Relaxed structures: amorphous Al66Zr25Hf9 oxide

A learned potential made each cell by melting and quenching, and DFT then relaxed it at 0 K.

A cell of the glass, with its volume free (Al24Hf3O60Zr9), relaxed in r2SCAN+rVV10:
96
Lattice="10.0771 0 0 0 10.0771 0 0 0 10.0771" pbc="T T T"
O 8.795 1.569 0.068
Al 4.156 7.965 0.08
Al 6.751 4.314 0.237
O 8.534 4.259 0.262
O 3.377 5.062 0.425
O 3.588 2.15 0.597
Zr 9.164 7.715 0.72
Al 1.703 5.883 0.77
O 2.464 7.517 0.892
O 7.595 9.035 0.857
Zr 1.915 9.531 0.869
O 4.018 9.566 1.007
Al 7.74 0.664 1.138
O 6.089 1.252 1.214
O 0.893 1.151 1.323
O 1.432 4.015 1.409
Hf 9.723 2.881 1.492
O 5.036 7.085 1.455
O 5.928 4.39 1.837
Al 4.464 5.451 1.775
O 0.256 6.356 1.76
Al 6.399 8.11 1.867
O 0.18 8.875 2.321
O 7.661 6.98 2.387
Zr 4.402 0.804 2.576
O 8.673 0.912 2.644
O 8.362 3.481 2.841
O 5.88 9.341 3.002
O 2.399 9.951 3.044
Al 0.541 0.575 3.1
O 3.293 5.3 3.082
Al 0.333 7.338 3.216
O 3.463 2.553 3.341
Al 2.103 3.832 3.318
O 0.664 2.489 3.405
Al 6.64 3.755 3.396
O 6.166 2.039 3.776
Al 7.639 1.053 4.084
Al 7.692 6.422 4.058
O 0.875 4.909 4.212
O 1.56 7.445 4.412
O 5.3 4.389 4.541
O 9.245 6.985 4.526
O 3.879 7.935 4.592
Al 2.405 8.995 4.645
O 4.355 0.461 4.683
O 7.661 4.742 4.739
O 6.173 6.839 4.816
O 0.613 0.033 4.867
Zr 9.491 3.525 4.857
O 7.628 9.565 4.928
Zr 3.79 5.954 5.042
Zr 5.66 8.796 5.036
Zr 4.416 2.46 5.228
O 8.477 1.883 5.329
O 2.99 3.953 5.403
Al 0.575 6.42 5.608
O 0.786 2.577 6.123
Al 6.33 4.809 6.092
Al 1.344 0.888 6.296
O 6.012 3.028 6.537
O 2.183 6.144 6.549
O 2.327 9.29 6.483
Hf 8.837 9.378 6.55
O 10.026 4.951 6.574
O 3.009 1.612 6.757
O 4.871 5.608 6.844
O 4.938 9.198 6.843
O 0.048 7.762 6.862
Zr 1.859 3.985 7.046
O 7.441 5.495 7.341
O 7.321 8.23 7.272
Al 3.616 0.092 7.559
O 0.112 0.524 7.578
O 7.494 0.592 7.746
Al 7.011 2.32 7.782
O 8.614 3.061 7.879
Hf 1.698 7.786 8.13
Al 6.178 9.48 8.094
O 3.331 3.897 8.427
Al 6.763 6.857 8.402
O 5.017 0.756 8.549
Zr 9.132 5.036 8.453
Al 9.689 1.862 8.624
Al 4.265 5.408 8.575
O 3.513 6.998 8.713
O 2.701 9.444 8.938
O 0.967 2.991 9.039
O 0.922 5.907 9.153
O 5.759 8.19 9.244
O 6.258 2.941 9.305
O 5.855 5.544 9.386
O 8.27 6.722 9.35
O 0.412 8.625 9.628
Al 5.1 1.766 9.931
Al 2.533 3.4 10.051

A cell of the glass, with its volume free (Al24Hf4O62Zr9), relaxed in r2SCAN+rVV10:
99
Lattice="10.3947 0 0 0 10.3947 0 0 0 10.3947" pbc="T T T"
Al 8.25 1.625 0.434
Zr 0.233 9.903 0.4
O 9.608 4.828 0.527
O 4.308 4.803 0.632
O 6.866 5.95 0.614
Al 3.342 9.151 0.584
Zr 6.287 9.795 0.68
Hf 5.473 3.083 0.914
O 10.015 1.545 0.962
O 7.641 3.233 1.283
O 1.727 4.996 1.253
Hf 0.359 3.336 1.481
O 7.617 0.534 1.793
O 2.095 9.81 1.771
O 4.66 9.05 1.916
Al 7.027 6.68 2.192
O 7.359 8.394 2.157
O 1.98 2.522 2.386
O 9.946 9.558 2.406
O 4.976 1.612 2.463
O 0.368 6.863 2.707
Al 1.994 5.856 2.818
O 5.437 6.541 2.924
Al 8.26 9.722 2.89
Zr 3.043 1.058 2.975
Al 7.776 3.776 2.994
O 5.896 3.906 2.964
O 9.568 3.469 3.113
O 2.772 7.465 3.115
O 8.029 5.619 3.213
Al 4.453 7.929 3.226
Hf 1.099 8.672 3.362
O 3.393 4.864 3.568
Al 5.07 5.126 4.021
Al 5.588 2.38 4.133
O 1.104 5.101 4.215
O 7.498 2.522 4.264
Zr 9.728 6.075 4.375
O 1.944 10.321 4.375
O 7.713 9.918 4.546
O 3.626 2.271 4.597
Al 2.343 3.838 4.607
Al 9.82 2.91 4.765
O 4.8 8.595 4.806
O 1.131 2.616 4.991
O 0.063 7.993 4.958
O 5.832 0.969 5.269
Al 6.104 9.655 5.297
O 9.535 1.275 5.41
Al 7.734 1.202 5.459
O 5.333 3.704 5.472
O 9.322 4.395 5.541
O 5.558 6.075 5.466
Zr 1.181 0.898 6.136
O 2.845 4.19 6.271
Al 4.024 2.759 6.373
Al 5.082 7.515 6.372
O 8.915 6.718 6.457
Al 10.285 8.078 6.719
O 6.423 8.681 6.714
Al 5.865 4.903 6.814
O 1.193 9.385 6.87
O 3.466 7.047 6.999
O 2.737 1.703 7.178
Al 8.903 5.032 7.193
O 7.66 1.267 7.299
O 7.365 4.09 7.268
Al 2.956 5.398 7.498
O 9.059 9.132 7.499
O 5.203 2.246 7.7
O 3.967 9.684 7.676
O 6.097 6.524 7.827
O 0.848 7.072 7.844
O 0.071 1.328 7.954
O 10.35 4.438 8.029
Al 8.958 0.392 8.093
O 4.528 4.815 8.066
Hf 7.66 7.758 8.128
Zr 2.509 8.489 8.183
Al 6.911 2.638 8.377
Zr 3.977 1.055 8.74
Al 10.362 2.881 8.79
O 8.563 5.991 8.904
O 2.298 5.35 9.133
O 8.627 2.798 9.355
O 6.374 4.001 9.61
Zr 0.35 6.026 9.647
Zr 5.159 6.082 9.726
O 6.646 8.369 9.725
O 2.033 9.895 9.695
O 8.787 0.033 9.823
O 1.228 3.102 9.981
O 3.662 7.661 9.984
O 6.486 1.475 10.075
O 3.76 2.542 10.247
Al 7.961 4.642 10.246
O 0.158 7.953 10.327
O 4.487 10.315 10.323
Al 2.743 4.082 10.363

A cell of the glass, with its volume free (Al24Hf3O60Zr9), relaxed in r2SCAN+rVV10:
96
Lattice="10.3683 0 0 0 10.3683 0 0 0 10.3683" pbc="T T T"
Al 10.3 5.709 0.08
Al 7.66 5.23 0.165
Al 1.846 8.062 0.235
O 7.516 2.427 0.351
Zr 5.555 3.058 0.538
Al 3.599 0.093 0.596
Al 3.073 5.37 0.685
O 1.898 9.76 0.808
O 4.744 5.975 1.171
Zr 5.86 7.743 1.153
O 9.233 5.595 1.426
O 2.199 6.922 1.516
O 4.51 9.209 1.487
O 0.269 1.116 1.688
O 6.892 4.751 1.723
Zr 8.489 1.06 1.855
O 3.357 1.066 2.186
O 6.583 0.561 2.295
O 2.752 4.708 2.403
O 4.931 3.345 2.471
Al 1.641 0.769 2.699
O 7.043 7.825 2.706
Al 5.462 5.072 2.793
O 8.591 2.659 2.972
Zr 8.563 4.61 3.034
Al 2.844 6.367 3.071
Al 3.291 3.205 3.174
Zr 4.968 0.109 3.286
O 8.973 9.966 3.455
O 1.835 2.313 3.592
O 4.575 6.411 3.616
O 0.123 4.572 3.669
O 3.763 8.899 4.012
O 1.208 10.058 4.005
O 6.545 4.533 4.339
O 8.674 6.296 4.384
O 1.789 6.845 4.365
Hf 8.026 8.37 4.385
Al 0.713 3.173 4.554
O 6.149 9.35 4.694
O 3.875 3.65 4.791
Al 5.051 7.733 4.78
O 5.126 1.367 4.935
Al 10.007 0.078 4.951
O 10.039 1.895 5.217
Al 5.566 3.172 5.304
Zr 0.235 5.93 5.301
Zr 2.157 8.729 5.297
O 6.606 7.133 5.436
O 10.049 8.069 5.51
Al 7.413 5.588 5.555
O 1.484 4.222 5.733
O 9.009 4.345 5.845
O 7.091 2.343 5.891
O 8.393 10.161 5.906
O 3.891 7.405 6.043
Hf 6.517 0.359 6.234
Al 8.756 2.613 6.164
Al 3.16 3.979 6.446
O 0.701 10.158 6.471
O 3.284 9.873 6.611
O 5.034 4.091 6.842
O 7.416 5.364 7.317
O 1.776 7.705 7.281
O 0.025 5.896 7.446
O 2.808 2.496 7.482
O 5.687 9.347 7.561
Zr 10.181 8.523 7.652
Zr 2.126 0.616 7.804
Al 9.026 4.698 7.756
Hf 3.926 8.169 7.842
O 8.987 2.801 7.919
O 2.712 4.936 7.909
Al 5.811 5.125 8.034
O 8.337 8.191 7.97
O 6.783 1.098 8.285
O 5.436 6.845 8.294
Al 1.649 6.248 8.431
Al 6.855 7.886 8.763
O 0.775 9.843 8.936
Al 5.549 0.074 9.094
Al 2.411 3.455 9.081
O 3.647 9.983 9.122
Al 8.153 1.805 9.18
O 6.333 4.394 9.539
O 9.066 4.896 9.489
O 2.966 7.21 9.463
O 1.623 1.863 9.598
O 0.436 7.279 9.716
O 1.474 4.927 10.032
O 6.266 9.09 9.959
O 9.152 0.682 10.11
O 3.711 3.827 10.24
O 7.251 6.891 10.222
O 4.913 1.236 10.341
Al 0.565 0.598 10.361

A cell of the glass, with its volume free (Al24Hf3O60Zr9), relaxed in r2SCAN+rVV10:
96
Lattice="10.2468 0 0 0 10.2468 0 0 0 10.2468" pbc="T T T"
Al 4.782 9.532 0.049
O 3.508 0.481 0.232
Al 4.663 3.694 0.172
O 3.606 5.305 0.173
Zr 0.033 7.882 0.157
Zr 6.929 6.161 0.329
Al 7.377 3.102 0.396
Al 7.674 0.447 0.47
O 0.683 5.958 0.738
O 8.834 9.387 0.808
O 1.27 1.29 0.856
Al 3.857 7.004 0.983
Al 9.407 5.02 1.15
O 8.674 6.719 1.089
O 6.144 10.016 1.138
O 8.49 1.864 1.252
O 5.74 2.763 1.307
O 3.283 3.087 1.34
O 5.563 6.9 1.39
O 0.957 8.988 1.649
Al 2.361 10.183 1.569
Al 10.2 2.028 1.746
O 7.629 4.511 1.657
Zr 2.028 4.679 1.719
O 3.794 8.757 2.029
O 0.126 3.785 2.082
O 2.771 6.487 2.307
Al 9.545 9.53 2.487
O 3.053 0.841 3.042
Zr 4.336 2.538 3.022
O 10.178 0.885 3.091
Zr 5.941 9.664 3.137
Al 7.062 4.416 3.326
O 7.931 10.153 3.331
Al 3.119 7.772 3.498
O 5.336 4.337 3.588
O 9.524 8.184 3.717
O 2.492 4.09 3.758
O 6.542 7.884 3.938
O 5.816 1.254 3.975
O 8.181 5.591 4.047
O 1.845 8.813 4.188
O 7.846 3.172 4.273
Al 8.135 7.292 4.4
O 4.356 9.152 4.513
Hf 8.776 1.367 4.582
Al 2.881 10.2 4.582
O 3.825 6.694 4.744
O 4.067 2.522 5.085
O 10.141 2.926 5.123
Al 1.334 3.93 5.122
Al 0.303 8.759 5.054
Al 8.988 4.389 5.195
O 0.341 5.424 5.279
Al 5.281 7.656 5.271
Zr 4.286 4.74 5.415
O 9.839 0.036 5.674
Al 5.771 1.913 5.713
O 2.09 0.777 5.878
O 5.998 6.122 5.858
O 8.576 7.543 6.105
O 7.433 1.346 6.28
O 5.89 3.562 6.326
O 6.098 8.78 6.414
O 2.526 3.713 6.489
O 0.813 8.281 6.651
Al 3.123 1.931 6.773
O 8.403 4.852 6.84
O 4.739 1.102 6.938
Zr 10.242 6.42 7.143
O 3.45 8.919 7.242
Al 4.954 9.693 7.4
Hf 0.675 0.15 7.507
Zr 6.473 5.045 7.498
O 4.271 5.306 7.468
Zr 7.613 8.353 7.741
O 0.607 4.605 7.8
Al 8.115 1.297 7.91
O 9.751 1.957 8.027
O 2.099 1.414 8.22
O 8.776 9.919 8.179
O 1.823 6.616 8.406
Hf 2.611 4.722 8.457
Al 2.581 8.176 8.489
O 6.667 6.799 8.684
O 9.226 7.282 8.699
Al 10.18 3.441 8.868
O 5.9 9.502 8.876
O 3.808 3.021 9.042
O 1.164 9.129 9.085
O 7.27 1.668 9.403
O 6.236 4.35 9.647
O 3.75 8.075 9.835
Al 2.52 1.955 9.914
O 1.436 3.517 9.861
O 8.899 4.068 9.905

A cell of the glass, with its volume free (Al24Hf4O62Zr9), relaxed in r2SCAN+rVV10:
99
Lattice="10.4009 0 0 0 10.4009 0 0 0 10.4009" pbc="T T T"
Zr 3.142 9.44 0.048
O 4.655 3.443 0.079
O 8.541 3.151 0.326
Al 9.491 6.24 0.263
Al 10.109 9.567 0.262
O 0.453 5.083 0.368
O 5.443 5.891 0.381
O 7.271 9.187 0.738
O 4.477 0.979 0.983
O 3.036 5.78 1.305
Al 0.856 3.54 1.418
Al 3.871 4.228 1.416
O 7.258 1.108 1.547
O 1.997 0.048 1.65
O 2.563 3.056 1.79
O 6.684 3.71 1.857
O 3.735 8.58 1.938
Al 3.009 1.397 2.003
Al 8.197 2.664 2.043
O 9.12 6.344 1.973
O 9.685 9.784 1.966
O 10.101 2.29 2.099
O 0.923 7.695 2.272
Al 1.748 6.136 2.434
Al 7.802 9.819 2.412
Al 5.592 0.997 2.499
Zr 4.674 6.778 2.472
O 0.774 4.709 2.856
Al 10.194 0.796 2.998
O 4.578 4.651 3.01
O 6.595 6.297 3.088
Al 9.49 5.107 3.211
Al 9.752 7.722 3.199
O 3.943 1.115 3.429
Zr 2.219 9.019 3.357
O 6.265 10.04 3.394
O 8.426 3.786 3.529
O 8.187 8.444 3.516
O 8.576 0.788 3.701
O 2.836 6.849 3.656
O 6.091 2.192 3.864
Zr 6.415 4.396 3.927
O 1.123 0.377 4.046
O 9.553 6.324 4.423
O 4.957 7.515 4.495
Al 4.461 2.225 4.748
O 0.298 8.436 4.666
Hf 6.921 7.498 4.787
Zr 7.175 0.633 5.126
O 2.93 3.038 5.068
O 2.767 8.952 5.315
Al 3.416 7.29 5.437
O 10.263 2.147 5.558
O 6.91 5.668 5.619
O 5.188 3.734 5.693
Al 1.524 2.41 5.835
O 2.049 6.06 5.89
Hf 0.574 10.027 5.938
O 6.71 9.224 5.959
O 5.069 1.138 6.115
Zr 0.14 6.694 6.205
O 7.516 2.372 6.387
O 9.009 10.303 6.396
Al 9.184 3.05 6.604
O 9.291 4.857 6.645
O 2.073 0.917 6.675
Zr 3.407 4.564 6.694
O 8.513 7.501 6.786
O 4.225 6.498 6.948
O 1.591 3.682 7.037
Al 5.935 2.83 7.14
Al 7.976 9.131 7.198
Al 3.711 0.993 7.314
O 0.676 8.503 7.254
Hf 7.664 5.751 7.579
O 4.265 2.623 7.925
O 6.396 4.252 8.148
O 9.739 2.937 8.257
O 0.435 6.246 8.312
O 6.38 7.091 8.494
O 3.032 4.97 8.724
O 7.303 9.635 8.715
Zr 1.018 4.368 8.84
Al 0.925 7.921 8.92
O 3.793 0.416 8.976
Hf 4.341 6.601 9.07
O 6.434 1.77 9.396
O 2.626 7.642 9.403
O 8.216 5.575 9.626
Al 4.682 1.861 9.701
Al 6.583 8.36 9.72
O 1.198 9.588 9.739
Al 9.714 2.209 9.81
O 4.866 8.449 9.929
O 9.2 0.554 9.99
Al 7.406 0.447 10.142
O 9.847 7.89 10.073
O 0.962 2.718 10.187
Zr 6.706 4.178 10.317
